Relaxed surfaces of Rb2Mg7Mo12O32 (P3m1)

Miller indices refer to the conventional cell with roughly a = 5.8 Å, c = 21.9 Å. A slab's termination, or an adsorbate's site, needn't be the most stable one. Unless it was free, the lattice is the bulk crystal's, which may come from another functional.

A (0001) slab (7 Mg, 12 Mo, 32 O and 2 Rb atoms), relaxed in r2SCAN with the first 28 atoms held:
53
Lattice="5.7875 0 0 -2.8937 5.0121 0 0 0 37.5586" pbc="T T F"
Mg 0 3.341 13.076
Mg 0 0 13.886
Mg 2.894 1.671 14.705
O 0 3.341 15.054
O 1.32 0.762 15.348
O 4.467 0.762 15.348
O 2.894 3.487 15.348
Mo 0 1.879 16.512
Mo -1.266 4.072 16.512
Mo 1.266 4.072 16.512
O 0 0 17.559
O 2.894 0.006 17.661
O 1.452 2.503 17.661
O 4.336 2.503 17.661
Mg 2.894 1.671 18.919
Mg 0 0 19.565
O 0 3.341 20.045
O 1.561 0.901 20.292
O 4.226 0.901 20.292
O 2.894 3.209 20.292
Mo -1.258 2.615 21.463
Mo 1.258 2.615 21.463
Mo 0 4.794 21.463
O 2.894 1.671 22.494
O 0 1.659 22.601
O -1.457 4.183 22.601
O 1.457 4.183 22.601
Mg 0 0 23.863
Rb 0 3.341 8.17
O 2.894 0.05 10.137
O 1.49 2.481 10.137
O 4.297 2.481 10.137
O 0 0 10.316
Mo 1.627 0.939 11.295
Mo 4.161 0.939 11.295
Mo 2.894 3.134 11.295
O 0 1.525 12.494
O -1.573 4.25 12.494
O 1.573 4.25 12.494
O 2.894 1.671 12.768
Mg 2.894 1.671 24.494
O 0 3.341 24.987
O 1.339 0.773 25.234
O 4.449 0.773 25.234
O 2.894 3.466 25.234
Mo 0 1.875 26.406
Mo -1.27 4.075 26.406
Mo 1.27 4.075 26.406
O 0 0 27.381
O -1.407 2.529 27.562
O 1.407 2.529 27.562
O 0 4.966 27.562
Rb 2.894 1.671 29.467

A (10-11) slab (21 Mg, 36 Mo, 96 O and 6 Rb atoms), relaxed in r2SCAN with the first 63 atoms held:
159
Lattice="5.7875 0 0 2.8937 22.4968 0 0 0 30.3078" pbc="T T F"
O 1.437 6.055 12.586
O 4.351 6.055 12.586
O 2.894 3.376 12.836
O 5.787 10.898 12.841
O 2.894 18.412 12.845
O 2.894 11.084 12.943
O 5.787 18.117 12.926
O 5.787 3.588 13.02
O 1.442 0.865 13.122
O 4.346 0.865 13.122
Mo 4.161 16.813 13.23
Mo 7.414 16.813 13.23
Mg 2.894 20.295 13.275
Mo 1.625 9.737 13.539
Mo 4.162 9.737 13.539
Mo 5.787 22.103 13.474
O 2.894 15.48 13.832
Mo 1.636 4.596 13.86
Mo 4.152 4.596 13.86
O 2.894 8.188 13.936
O 5.787 8.463 13.873
O 5.787 15.661 13.93
Mg 5.787 1.906 14.214
O 4.467 20.719 14.304
O 7.108 20.719 14.304
Mg 5.787 19.124 14.721
O 5.787 5.391 15.01
O 2.894 5.493 15.046
Rb 2.894 12.965 15.028
O 4.466 17.607 15.157
O 7.108 17.607 15.157
O 1.333 3.073 15.27
O 4.455 3.073 15.27
O 1.497 10.545 15.302
O 4.291 10.545 15.302
O 2.894 0.208 15.54
Mg 5.787 7.339 15.456
O 5.787 0.308 15.557
Mo 2.894 9.247 15.68
Mg 2.894 2.163 15.987
Mo 5.787 16.186 15.977
Mg 2.894 17.962 16.169
Mo 4.16 21.475 16.222
Mo 7.415 21.475 16.222
O 4.388 14.903 16.355
O 7.187 14.903 16.355
O 1.553 7.864 16.495
O 4.234 7.864 16.495
O 5.787 20.21 16.533
Mo 5.787 3.965 16.622
Rb 5.787 12.327 16.595
O 2.894 19.891 16.61
Mg 2.894 6.354 16.944
O 1.457 4.939 17.472
O 4.33 4.939 17.472
O 5.787 2.26 17.722
O 2.894 9.781 17.727
O 5.787 17.296 17.731
O 5.787 9.968 17.829
O 2.894 17 17.813
O 2.894 2.471 17.906
O 4.346 22.245 18.008
O 7.229 22.245 18.008
O 5.787 4.887 7.715
O 5.787 11.687 7.73
O 5.787 19.818 7.825
O 1.518 1.698 8.048
O 4.269 1.698 8.048
O 2.894 19.431 7.991
O 2.894 4.754 8.176
O 2.894 11.92 8.214
Mg 5.787 21.744 8.289
O 5.787 16.816 8.454
Mo 4.561 18.32 8.481
Mo 7.014 18.32 8.481
Mo 5.787 1.046 8.667
Mo 4.427 10.842 8.812
Mo 7.148 10.842 8.812
O 2.894 9.539 8.93
Mg 2.894 2.869 8.966
O 5.787 9.313 8.992
O 2.894 17.046 8.984
Mo 1.196 5.49 9.121
Mo 4.591 5.49 9.121
Rb 5.787 14.272 9.273
O 4.254 21.908 9.473
O 7.321 21.908 9.473
Mg 2.894 20.459 9.741
O 2.894 6.459 10.116
O 5.787 6.682 10.13
O 4.193 18.84 10.321
O 7.382 18.84 10.321
O 1.575 4.087 10.394
O 4.212 4.087 10.394
O 4.443 11.805 10.39
O 7.132 11.805 10.39
Mg 2.894 8.397 10.549
O 5.787 1.299 10.724
O 2.894 1.441 10.668
Mo 5.787 10.341 10.826
Mg 5.787 3.197 11.137
Mo 2.894 17.332 11.084
Mo 1.635 0.09 11.331
Mo 4.152 0.09 11.331
Mg 5.787 19.134 11.323
O 4.308 16.066 11.419
O 7.267 16.066 11.419
O 1.352 8.979 11.585
O 4.436 8.979 11.585
Mo 2.894 5.073 11.745
Rb 2.894 13.54 11.674
O 5.787 21.019 11.729
O 2.894 21.331 11.663
Mg 5.787 7.484 12.052
Mo 4.53 15.729 18.146
Mo 7.045 15.729 18.146
Mg 5.787 19.158 18.148
Mo 2.894 20.981 18.35
Mo 1.274 8.621 18.413
Mo 4.514 8.621 18.413
Mo 1.26 3.46 18.73
Mo 4.528 3.46 18.73
O 5.787 7.03 18.712
O 2.894 7.338 18.752
O 5.787 14.389 18.789
O 2.894 14.579 18.981
O 4.192 19.575 19.107
O 7.383 19.575 19.107
Mg 2.894 0.76 19.188
Mg 2.894 18.018 19.654
O 2.894 4.311 19.849
O 5.787 4.382 19.891
O 4.255 16.593 19.968
O 7.32 16.593 19.968
Rb 5.787 11.79 20.134
O 1.56 2.002 20.159
O 4.228 2.002 20.159
O 1.376 9.31 20.272
O 4.412 9.31 20.272
Mg 2.894 6.253 20.355
O 2.894 21.529 20.419
Mg 5.787 0.971 20.516
Mo 5.787 7.908 20.456
O 5.787 21.678 20.623
Mo 2.894 15.232 20.886
Mo 4.578 20.149 20.97
Mo 6.997 20.149 20.97
Mg 5.787 16.512 21.295
O 1.299 6.685 21.376
O 4.488 6.685 21.376
O 2.894 19.065 21.429
Mo 2.894 3.241 21.527
O 5.787 18.659 21.586
Mg 5.787 5.167 21.732
O 4.324 15.044 21.898
O 7.251 15.044 21.898
O 1.455 3.789 22.36
O 4.333 3.789 22.36
Rb 2.894 8.725 22.48

A (10-11) slab (21 Mg, 36 Mo, 96 O and 6 Rb atoms), relaxed in r2SCAN with the first 64 atoms held:
159
Lattice="5.7875 0 0 2.8937 22.4968 0 0 0 30.5584" pbc="T T F"
Mg 2.894 8.587 12.309
O 1.457 7.172 12.836
O 4.33 7.172 12.836
O 5.787 4.493 13.087
O 2.894 12.014 13.092
O 5.787 19.529 13.095
O 5.787 12.201 13.193
O 2.894 19.234 13.177
O 2.894 4.704 13.27
O 1.452 1.981 13.373
O 4.336 1.981 13.373
Mo 4.521 17.93 13.48
Mo 7.054 17.93 13.48
Mg 5.787 21.412 13.526
Mo 5.787 0.723 13.725
Mo 4.519 10.853 13.789
Mo 7.056 10.853 13.789
Mo 1.258 5.713 14.111
Mo 4.529 5.713 14.111
O 2.894 9.58 14.123
O 5.787 16.596 14.083
O 5.787 9.305 14.186
O 2.894 16.778 14.181
Mg 2.894 3.022 14.464
O 4.214 21.836 14.554
O 7.361 21.836 14.554
Mg 2.894 20.241 14.972
O 2.894 6.508 15.261
O 5.787 6.61 15.296
Rb 5.787 14.082 15.278
O 4.215 18.724 15.408
O 7.36 18.724 15.408
O 1.561 4.19 15.521
O 4.226 4.19 15.521
O 4.39 11.662 15.553
O 7.185 11.662 15.553
Mg 2.894 8.456 15.706
O 5.787 1.324 15.79
O 2.894 1.425 15.807
Mo 5.787 10.364 15.931
Mg 5.787 3.28 16.237
Mo 2.894 17.302 16.227
Mg 5.787 19.079 16.42
Mo 1.628 0.095 16.473
Mo 4.16 0.095 16.473
O 4.293 16.02 16.606
O 7.282 16.02 16.606
O 1.341 8.98 16.746
O 4.447 8.98 16.746
Rb 2.894 13.444 16.846
O 2.894 21.326 16.784
Mo 2.894 5.082 16.872
O 5.787 21.008 16.861
Mg 5.787 7.471 17.195
O 1.437 6.055 17.722
O 4.351 6.055 17.722
O 2.894 3.376 17.973
O 5.787 10.898 17.978
O 2.894 18.412 17.982
O 2.894 11.084 18.08
O 5.787 18.117 18.063
O 5.787 3.588 18.157
O 1.442 0.865 18.259
O 4.346 0.865 18.259
O 4.262 8.065 7.822
O 2.892 12.796 7.982
O 2.863 20.995 8.108
O 4.638 2.415 8.204
O 5.754 20.59 8.245
O 1.578 3.059 8.415
O 6.029 5.949 8.39
Mg 5.709 0.487 8.523
O 3.085 5.464 8.493
O 5.783 13.04 8.473
O 2.862 17.975 8.677
Mo 4.09 19.478 8.731
Mo 7.429 19.483 8.733
Mo 2.982 2.163 8.937
Mo 4.286 6.955 9.067
Mo 4.252 11.95 9.065
Mo 7.318 11.965 9.069
Mg 5.7 3.942 9.244
O 5.79 10.667 9.2
O 5.762 18.196 9.226
O 2.879 10.431 9.269
Mo 1.763 6.471 9.403
Rb 2.925 15.409 9.488
O 1.536 0.621 9.678
O 4.226 0.473 9.78
Mg 5.726 21.589 10.004
O 5.832 7.581 10.335
O 2.917 7.689 10.355
O 4.686 5.216 10.625
O 4.241 12.92 10.641
O 7.344 12.934 10.645
O 4.464 19.97 10.576
O 7.061 19.971 10.577
O 1.545 5.227 10.746
Mg 5.8 9.518 10.803
O 5.763 2.556 10.913
O 2.902 2.422 10.991
Mo 2.895 11.466 11.079
Mo 5.78 18.455 11.332
Mg 3.152 4.313 11.396
Mo 1.258 1.226 11.585
Mo 4.522 1.197 11.589
Mg 2.871 20.257 11.578
O 4.369 17.186 11.668
O 7.195 17.191 11.662
O 1.549 10.092 11.842
O 4.246 10.088 11.837
Rb 5.789 14.661 11.919
O 5.754 22.452 11.92
Mo 5.765 6.178 11.987
O 2.903 22.14 11.978
Mo 4.186 16.829 18.366
Mo 7.457 16.834 18.393
Mg 2.884 20.267 18.371
Mo 4.19 9.757 18.646
Mo 5.79 21.989 18.582
Mo 1.634 9.748 18.667
Mo 1.651 4.627 18.987
Mo 4.215 4.614 19.006
O 2.924 8.17 19.004
O 5.818 8.474 19.008
O 2.92 15.485 19.005
O 5.848 15.696 19.127
Mg 5.731 1.75 19.325
O 4.473 20.592 19.36
O 7.092 20.63 19.357
Mg 2.698 1.937 19.76
Mg 5.76 19.066 19.965
O 5.844 5.52 20.12
O 7.19 17.716 20.133
O 2.852 5.545 20.177
O 4.289 2.754 20.448
O 1.227 3.116 20.386
Rb 3.042 13.006 20.408
O 1.553 10.471 20.52
O 4.313 10.519 20.476
O 4.47 17.483 20.476
O 2.865 0.114 20.586
Mg 5.974 7.451 20.639
Mo 2.968 9.133 20.708
O 5.803 0.301 20.777
Mo 5.876 16.132 21.097
Mo 4.107 21.292 21.187
Mo 7.459 21.301 21.189
Mo 5.362 4 21.315
Mg 2.748 17.875 21.508
O 4.392 7.994 21.615
O 5.043 14.723 21.631
O 1.762 7.82 21.713
O 5.787 20.205 21.683
Mg 3.224 6.494 21.847
O 2.882 19.83 21.864
O 7.211 16.465 22.254
O 4.493 5.021 22.485
Rb 5.856 10.055 22.711

A (10-13) slab (21 Mg, 36 Mo, 96 O and 6 Rb atoms), relaxed in r2SCAN with the first 66 atoms held:
159
Lattice="5.7875 0 0 2.8937 26.5909 0 0 0 29.8591" pbc="T T F"
O 4.466 16.498 12.569
O 7.108 16.498 12.569
O 4.388 13.543 12.69
O 7.187 13.543 12.69
Mg 5.787 18.069 12.722
Mo 5.787 21.298 12.657
Mo 5.787 14.875 12.809
O 4.336 22.598 12.791
O 7.239 22.598 12.791
O 4.467 19.706 12.92
O 7.108 19.706 12.92
Mo 2.894 0.438 13.052
Mg 2.894 4.005 13.208
O 5.787 25.039 13.449
Mg 2.894 16.456 13.641
O 2.894 25.168 13.697
Mo 5.787 5.697 14.117
O 1.437 1.031 14.2
O 4.351 1.031 14.2
Mg 5.787 2.541 14.23
O 1.397 7.043 14.243
O 4.39 7.043 14.243
Mg 2.894 23.165 14.19
O 1.341 4.111 14.367
O 4.447 4.111 14.367
Mo 4.521 13.634 14.619
Mo 7.054 13.634 14.619
O 5.787 12.172 14.689
O 2.894 12.305 14.847
O 2.894 14.958 14.816
O 5.787 15.263 14.849
O 2.894 18.088 14.76
O 5.787 18.413 14.806
O 5.787 21.098 14.798
Mo 4.529 25.797 14.849
Mo 7.046 25.797 14.849
Rb 5.787 9.394 14.877
O 2.894 21.185 14.851
Mo 4.16 19.704 14.982
Mo 7.415 19.704 14.982
O 4.226 23.863 15.601
O 7.349 23.863 15.601
Mg 5.787 16.855 15.941
Mg 5.787 22.753 15.933
Rb 2.894 8.225 16.101
O 2.894 2.519 16.24
O 5.787 5.441 16.218
O 2.894 26.113 16.211
O 5.787 2.798 16.282
O 5.787 26.195 16.282
Mo 1.625 4.105 16.439
Mo 4.162 4.105 16.439
O 2.894 5.577 16.381
O 1.573 13.664 16.703
O 4.215 13.664 16.703
O 1.494 10.709 16.824
O 4.293 10.709 16.824
Mo 2.894 18.464 16.79
Mo 2.894 12.041 16.943
Mg 2.894 15.235 16.856
O 4.346 19.763 16.925
O 7.229 19.763 16.925
O 4.214 16.872 17.053
O 7.361 16.872 17.053
Mo 2.894 24.195 17.186
Mg 5.787 1.171 17.341
O 2.894 10.747 7.398
O 2.894 8.021 7.835
O 5.787 8.3 7.937
O 5.787 10.771 7.858
Mo 1.544 9.552 8.109
Mo 4.244 9.552 8.109
Mo 5.787 3.186 9.011
O 5.787 1.221 9.224
O 2.894 1.276 9.625
O 1.574 3.817 9.841
O 4.214 3.817 9.841
Rb 2.894 12.534 9.841
Mo 2.894 8.386 9.862
Mg 5.787 8.069 9.981
O 1.437 9.838 9.976
O 4.351 9.838 9.976
Mg 2.894 5.342 10.136
O 2.894 15.123 10.125
O 1.539 6.878 10.193
O 4.249 6.878 10.193
Mg 5.787 25.965 10.215
O 5.787 23.977 10.312
O 2.894 18.14 10.54
Mo 4.123 16.549 10.636
Mo 7.452 16.549 10.636
O 5.787 17.771 10.645
O 5.787 21.015 10.626
O 2.894 21.362 10.608
Mo 1.289 1.973 10.685
Mo 4.499 1.973 10.685
O 5.787 15.199 10.716
O 2.894 23.868 10.752
Mo 4.481 22.562 10.921
Mo 7.094 22.562 10.921
O 1.531 0.056 11.472
O 4.256 0.056 11.472
Mg 2.894 19.699 11.651
Mg 2.894 25.506 11.805
Rb 5.787 11.198 11.915
O 2.894 2.359 12.047
O 2.894 8.209 12.021
O 5.787 2.402 12.114
O 5.787 5.294 12.132
O 2.894 5.577 12.117
O 5.787 8.359 12.052
Mo 1.285 6.872 12.319
Mo 4.502 6.872 12.319
O 2.894 22.267 17.58
Mg 5.787 13.652 17.779
O 5.787 22.371 17.823
Mo 2.894 2.724 18.136
O 4.339 24.792 18.247
O 7.236 24.792 18.247
Mg 5.787 26.284 18.287
O 1.506 4.097 18.424
O 4.282 4.097 18.424
Mg 5.787 20.361 18.39
O 1.592 1.258 18.494
O 4.195 1.258 18.494
Mo 1.615 10.867 18.755
Mo 4.172 10.867 18.755
O 5.787 15.247 18.841
O 5.787 9.473 18.914
O 5.787 12.121 18.922
O 2.894 15.545 18.931
O 2.894 18.258 18.941
O 2.894 9.373 18.992
O 2.894 12.47 18.961
O 5.787 18.339 19.026
Mo 4.196 22.905 19.118
Mo 7.379 22.905 19.118
Mo 4.517 16.845 19.16
Mo 7.058 16.845 19.16
Rb 2.894 6.378 19.279
O 4.357 21.078 19.608
O 7.218 21.078 19.608
Mg 2.894 19.939 19.883
O 5.787 23.432 20.117
Mg 2.894 14.05 20.243
Rb 5.787 2.664 20.292
O 2.894 23.405 20.463
Mo 5.787 9.085 20.835
O 1.331 10.785 20.813
O 4.456 10.785 20.813
Mo 5.787 15.476 20.835
Mg 5.787 12.436 20.979
O 4.386 16.861 21.043
O 7.189 16.861 21.043
O 4.545 13.989 21.139
O 7.03 13.989 21.139
Mg 2.894 9.574 21.177
O 1.449 8.231 21.393
O 4.339 8.231 21.393

A (01-11) slab (21 Mg, 36 Mo, 96 O and 6 Rb atoms), relaxed in r2SCAN with the first 68 atoms held:
159
Lattice="5.7875 0 0 -2.8937 22.4968 0 0 0 30.7627" pbc="T T F"
O -1.321 22.414 12.283
O 1.321 22.414 12.283
O 2.894 2.859 12.392
O 0 2.605 12.6
O 2.894 10.23 12.571
O 0 10.337 12.558
O 1.452 5.332 12.836
O 4.336 5.332 12.836
O -1.341 13.102 12.834
O 1.341 13.102 12.834
Mg 0 0.676 13.04
O 0 15.364 13.111
O 2.894 15.577 13.122
Mg 2.894 6.745 13.367
Mo 0 21.489 13.638
Mo 0 4.352 13.7
O 1.561 8.255 13.811
O 4.226 8.255 13.811
Mg 0 11.937 13.894
Mo -1.625 14.621 14.244
Mo 1.625 14.621 14.244
Rb 2.894 18.176 14.182
Mg 2.894 2.637 14.306
O -1.399 20.498 14.537
O 1.399 20.498 14.537
Mo 2.894 9.645 14.642
O 2.894 0.754 14.736
O 0 0.524 14.938
Mg 0 7.747 14.852
O 1.32 3.466 15.049
O 4.467 3.466 15.049
O 1.437 10.892 14.984
O 4.351 10.892 14.984
O 0 13.619 15.098
O 0 5.791 15.299
O 2.894 5.889 15.271
O 2.894 13.399 15.274
O -1.497 16.116 15.481
O 1.497 16.116 15.481
Mo -1.267 21.978 15.778
Mo 1.267 21.978 15.778
Rb 0 18.282 15.872
Mg 0 2.211 16.117
Mo 1.628 4.98 16.448
Mo 4.16 4.98 16.448
O 2.894 8.587 16.374
O 0 8.858 16.447
Mo 2.894 15.111 16.385
Mo 1.636 10.131 16.766
Mo 4.152 10.131 16.766
O 0 21.038 16.9
O 2.894 21.244 16.909
Mg 0 13.295 17.012
O 1.321 1.034 17.169
O 4.466 1.034 17.169
O 0 3.975 17.278
O 2.894 11.454 17.445
O 2.894 3.722 17.486
O 0 11.347 17.457
O 1.442 6.449 17.722
O 4.346 6.449 17.722
O -1.553 14.219 17.72
O 1.553 14.219 17.72
Mg 2.894 1.793 17.927
O 2.894 16.481 17.997
O 0 16.693 18.008
Mg 0 7.861 18.254
Mo 0 0.109 18.525
O 1.399 4.064 7.927
O 4.389 4.064 7.927
O 0 14.196 8.17
Mg 0 5.431 8.533
O 2.894 14.387 8.491
Rb 0 17.138 8.627
Mo 2.894 3.598 8.74
Mo 2.894 20.524 8.829
O 1.264 6.987 9.007
O 4.524 6.987 9.007
Mg 0 1.71 9.291
O -1.462 19.486 9.402
O 1.462 19.486 9.402
Mo -1.323 13.739 9.504
Mo 1.323 13.739 9.504
Mg 2.894 10.611 9.714
Mo 0 8.158 9.816
O 2.894 22.293 9.777
Mg 2.894 6.592 9.936
O 1.369 9.592 10.006
O 4.418 9.592 10.006
O 0 21.9 10.045
O 1.546 2.412 10.178
O 4.241 2.412 10.178
O 2.894 12.466 10.155
O 0 12.382 10.264
O 0 4.771 10.423
O 2.894 4.68 10.491
O -1.338 15.239 10.554
O 1.338 15.239 10.554
Mo -1.586 20.964 10.868
Mo 1.586 20.964 10.868
Rb 2.894 17.361 10.986
Mg 2.894 1.156 11.097
Mo 1.267 3.839 11.575
Mo 4.52 3.839 11.575
O 0 7.38 11.606
O 2.894 7.738 11.553
Mo 0 14.044 11.562
Mo 1.247 8.968 11.918
Mo 4.541 8.968 11.918
O 2.894 19.937 11.916
O 0 20.14 11.967
Mg 2.894 12.181 12.24
Mo 2.894 5.46 18.581
O 1.363 9.375 18.701
O 4.425 9.375 18.701
Mg 2.894 13.093 18.762
Mo -1.271 15.776 19.135
Mo 1.271 15.776 19.135
Mg 0 3.665 19.187
Rb 0 19.449 19.265
O -1.459 21.732 19.317
O 1.459 21.732 19.317
Mo 0 10.712 19.487
O 0 1.806 19.62
O 2.894 1.626 19.842
Mg 2.894 8.781 19.805
O -1.424 12.112 19.814
O 1.424 12.112 19.814
O 1.588 4.521 19.872
O 4.2 4.521 19.872
O 2.894 14.752 19.993
O 2.894 6.859 20.166
O 0 7.047 20.184
O 0 14.503 20.255
O -1.378 17.103 20.446
O 1.378 17.103 20.446
Mo 1.29 0.605 20.823
Mo 4.498 0.605 20.823
Mg 2.894 3.241 21.169
Mo 1.22 5.909 21.231
Mo 4.567 5.909 21.231
O 0 9.735 21.294
O 2.894 9.998 21.42
Mo -1.333 11.284 21.475
Mo 1.333 11.284 21.475
Mo 0 15.895 21.569
O 0 22.208 21.612
O 2.894 22.017 21.831
Rb 2.894 19.056 21.872
O 1.452 2.15 21.973
O 4.335 2.15 21.973
Mg 2.894 14.43 21.951
O 2.894 5.13 22.147
O 2.894 12.451 22.086
O 0 4.979 22.547
O 0 12.22 22.506
O -1.394 15.509 22.596
O 1.394 15.509 22.596
Mg 0 3.07 22.708

A (01-12) slab (21 Mg, 36 Mo, 96 O and 6 Rb atoms), relaxed in r2SCAN with the first 55 atoms held:
159
Lattice="5.7875 0 0 0 24.1137 0 0 0 29.084" pbc="T T F"
Mo 2.894 12.666 12.017
Mg 2.894 0.029 12.509
Mo 2.894 20.439 12.593
O 0 3.319 12.842
O 2.894 3.409 12.794
Mg 0 11.014 12.998
O 1.32 0.991 13.068
O 4.467 0.991 13.068
O 2.894 6.275 13.328
O 0 6.555 13.345
O 2.894 14.334 13.318
O 0 14.544 13.285
O 2.894 22.387 13.311
Mo 1.636 7.866 13.399
Mo 4.152 7.866 13.399
O 1.553 12.063 13.505
O 4.234 12.063 13.505
O 0 22.202 13.556
O 1.494 19.65 13.674
O 4.293 19.65 13.674
O 0 9.197 13.829
O 2.894 9.299 13.795
Rb 0 17.305 13.797
Mo 1.628 2.758 14.132
Mo 4.16 2.758 14.132
Mg 0 24.093 14.369
Mo 1.268 13.836 14.578
Mo 4.519 13.836 14.578
Mo 1.627 21.351 14.589
Mo 4.161 21.351 14.589
Mg 2.894 11.137 14.779
O 0 1.942 15.148
O 1.442 4.455 15.081
O 4.346 4.455 15.081
Mg 0 5.945 15.316
O 2.894 1.736 15.402
O 1.333 7.514 15.444
O 4.455 7.514 15.444
Rb 2.894 17.751 15.43
O 1.397 15.55 15.486
O 4.39 15.55 15.486
O 2.894 13.028 15.617
O 1.321 23.153 15.637
O 4.466 23.153 15.637
O 0 12.848 15.834
O 0 20.862 15.845
O 2.894 20.658 15.878
Mo 0 9.044 15.976
Mo 2.894 3.67 16.126
O 1.457 10.334 16.059
O 4.33 10.334 16.059
Mg 2.894 24.05 16.225
Mg 2.894 7.227 16.566
Mo 0 14.749 16.576
Mo 0 22.522 17.152
Rb 2.894 15.227 7.91
Mg 0 22.111 8.04
Mo 0 18.369 8.135
O 0 1.139 8.22
O 0 4.577 8.233
O 2.894 1.278 8.62
O 2.894 12.694 8.575
O 2.894 4.721 8.739
O 0 20.272 8.65
O 1.496 22.973 8.663
O 4.291 22.973 8.663
O 0 12.601 8.848
O 1.426 17.486 8.901
O 4.362 17.486 8.901
O 2.894 19.972 9.015
Mo 1.204 5.844 9.069
Mo 4.584 5.844 9.069
O 0 7.406 9.116
O 1.432 10.106 9.077
O 4.355 10.106 9.077
O 2.894 7.184 9.359
Mo 1.321 0.615 9.512
Mo 4.466 0.615 9.512
Mg 2.894 22.032 9.663
Mo 1.594 11.808 9.764
Mo 4.194 11.808 9.764
Mg 2.894 9.14 9.878
Mo 1.315 19.263 10.036
Mo 4.472 19.263 10.036
Mg 0 9.192 10.158
O 1.412 2.397 10.509
O 4.375 2.397 10.509
Mg 2.894 3.686 10.564
O 2.894 23.912 10.64
Rb 0 15.556 10.7
O 0 23.76 10.838
O 1.552 5.411 10.936
O 4.235 5.411 10.936
O 0 11.049 11.019
O 1.46 13.35 11.115
O 4.327 13.35 11.115
O 1.55 20.983 11.065
O 4.238 20.983 11.065
O 2.894 10.871 11.194
O 0 18.442 11.245
O 2.894 18.725 11.286
Mo 0 1.584 11.515
Mo 2.894 6.912 11.456
O 1.493 8.317 11.453
O 4.294 8.317 11.453
Mg 0 22.003 11.627
Mg 0 5.073 12.09
Mg 0 2.127 17.08
O 0 5.536 17.293
O 2.894 5.413 17.36
Mg 2.894 13.113 17.543
O 1.557 3.136 17.607
O 4.231 3.136 17.607
O 0 0.351 17.82
O 2.894 8.669 17.866
Mo 1.267 9.95 17.947
Mo 4.521 9.95 17.947
O 0 16.441 17.93
O 2.894 16.686 17.925
O 0 8.348 17.95
O 2.894 0.198 18.097
O 1.35 14.149 18.143
O 4.438 14.149 18.143
O 1.381 21.778 18.201
O 4.407 21.778 18.201
O 2.894 11.268 18.356
Rb 2.894 19.574 18.375
O 0 11.397 18.556
Mo 1.253 4.867 18.704
Mo 4.534 4.867 18.704
Mg 2.894 2.133 19.055
Mo 1.586 15.895 19.15
Mo 4.202 15.895 19.15
Mo 1.305 23.553 19.222
Mo 4.483 23.553 19.222
Mg 0 13.269 19.493
O 1.65 6.603 19.619
O 4.137 6.603 19.619
O 2.894 4.102 19.67
Mo 0 7.392 19.765
Mg 2.894 8.125 19.816
O 0 4.031 20.045
O 1.47 9.498 20.003
O 4.318 9.498 20.003
O 1.462 1.18 20.053
O 4.325 1.18 20.053
O 0 15.181 20.186
O 2.894 22.837 20.165
O 1.489 17.645 20.268
O 4.299 17.645 20.268
Mo 2.894 11.344 20.412
Rb 0 20.217 20.39
O 2.894 14.881 20.456
O 0 22.861 20.508
Mg 0 2.202 20.578
Mg 0 10.641 20.659
O 1.348 12.121 20.85
O 4.439 12.121 20.85
Mo 2.894 16.715 21.049
